Relaxed surfaces of AgYbO2 (R-3m)

Miller indices refer to the conventional cell with roughly a = 3.4 Å, c = 18.2 Å. A slab's termination, or an adsorbate's site, needn't be the most stable one. Unless it was free, the lattice is the bulk crystal's, which may come from another functional.

A (01-12) slab (8 Ag, 16 O and 8 Yb atoms), relaxed in r2SCAN:
32
Lattice="3.4348 0 0 0 12.9805 0 0 0 24.9956" pbc="T T F"
O 1.717 3.627 7.774
O 1.717 10.117 7.774
Yb 0 2.493 8.35
Yb 0 8.983 8.35
Ag 1.717 5.562 8.403
Ag 1.717 12.053 8.403
O 1.717 1.085 8.836
O 1.717 7.576 8.836
O 0 2.684 10.494
O 0 9.174 10.494
Yb 1.717 1.359 11.062
Ag 0 4.65 11.124
Yb 1.717 7.849 11.062
Ag 0 11.14 11.124
O 0 0.122 11.741
O 0 6.613 11.741
O 1.717 1.823 13.255
O 1.717 8.314 13.255
Yb 0 0.587 13.933
Ag 1.717 3.786 13.871
Yb 0 7.077 13.933
Ag 1.717 10.277 13.871
O 1.717 5.752 14.502
O 1.717 12.243 14.502
O 0 0.861 16.159
O 0 7.351 16.159
Ag 0 2.874 16.592
Yb 1.717 5.943 16.646
Ag 0 9.364 16.592
Yb 1.717 12.433 16.646
O 0 4.81 17.222
O 0 11.3 17.222

A (01-18) slab (12 Ag, 24 O and 12 Yb atoms, net moment 8 μB), relaxed in r2SCAN:
48
Lattice="3.4348 0 0 0 20.1109 0 0 0 24.7877" pbc="T T F"
O 0 0.095 7.687
O 0 10.15 7.686
Yb 1.717 1.387 8.012
Yb 1.717 11.442 8.011
O 0 2.814 8.096
O 0 12.869 8.097
Ag 1.717 5.597 8.439
Ag 1.717 15.653 8.44
O 1.717 7.539 9.369
O 1.717 17.594 9.369
Yb 0 8.987 9.501
Yb 0 19.043 9.501
Ag 0 3.905 9.777
Ag 0 13.96 9.777
O 1.717 0.344 9.919
O 1.717 10.399 9.918
O 0 5.279 11.297
O 0 15.335 11.297
Yb 1.717 6.747 11.482
Yb 1.717 16.803 11.483
Ag 1.717 1.61 11.553
O 0 8.137 11.64
Ag 1.717 11.665 11.552
O 0 18.193 11.64
O 1.717 2.926 13.148
O 1.717 12.981 13.147
Ag 0 9.454 13.235
Ag 0 19.509 13.236
Yb 0 4.316 13.306
Yb 0 14.371 13.305
O 1.717 5.784 13.491
O 1.717 15.839 13.491
O 0 0.664 14.87
O 0 10.719 14.869
Ag 1.717 7.159 15.011
Ag 1.717 17.214 15.01
Yb 1.717 2.076 15.287
Yb 1.717 12.131 15.287
O 0 3.525 15.419
O 0 13.58 15.418
Ag 0 5.466 16.349
Ag 0 15.521 16.348
O 1.717 8.25 16.692
O 1.717 18.306 16.691
Yb 0 9.676 16.776
Yb 0 19.732 16.776
O 1.717 0.913 17.101
O 1.717 10.968 17.101

A (01-15) slab (10 Ag, 20 O and 10 Yb atoms), relaxed in r2SCAN:
40
Lattice="3.4348 0 0 0 15.8455 0 0 0 26.8413" pbc="T T F"
Ag 0 15.259 8.424
O 0 4.288 8.732
O 1.717 12.431 8.681
O 0 1.523 8.859
Yb 1.717 3.043 8.88
O 1.717 9.692 8.939
Yb 0 11.01 8.932
Ag 0 5.885 10.023
Ag 1.717 13.87 10.07
O 1.717 2.566 10.986
Yb 1.717 9.006 11
O 0 10.485 11.033
Yb 0 1.165 11.109
O 0 7.588 11.198
O 1.717 15.562 11.241
Ag 1.717 4.207 12.278
Ag 0 12.086 12.308
O 0 0.731 13.285
O 1.717 8.664 13.259
Yb 0 7.231 13.421
Yb 1.717 15.153 13.421
O 1.717 5.797 13.582
O 0 13.73 13.556
Ag 0 2.375 14.533
Ag 1.717 10.254 14.563
O 0 6.873 15.643
O 1.717 14.745 15.6
Yb 0 13.296 15.733
O 0 3.977 15.809
Yb 1.717 5.455 15.841
O 1.717 11.896 15.855
Ag 1.717 0.592 16.771
Ag 0 8.576 16.818
Yb 0 3.452 17.909
O 1.717 4.77 17.902
Yb 1.717 11.418 17.961
O 0 12.938 17.982
O 0 10.174 18.11
O 1.717 2.03 18.161
Ag 0 15.048 18.417

A (0001) slab (4 Ag, 8 O and 4 Yb atoms), relaxed in r2SCAN:
16
Lattice="3.4348 0 0 0 5.9492 0 0 0 27.5998" pbc="T T F"
Ag 0 1.851 8.337
O 1.717 2.935 9.576
O 0 0.065 9.726
Yb 0 4.007 10.623
Yb 1.717 0.99 10.823
O 1.717 4.918 11.734
O 0 2.063 11.758
Ag 0 1.988 13.804
Ag 1.717 4.962 13.804
O 0 1.912 15.85
O 1.717 5.007 15.875
Yb 1.717 2.985 16.785
Yb 0 5.918 16.985
O 0 3.91 17.882
O 1.717 1.04 18.032
Ag 0 2.124 19.271
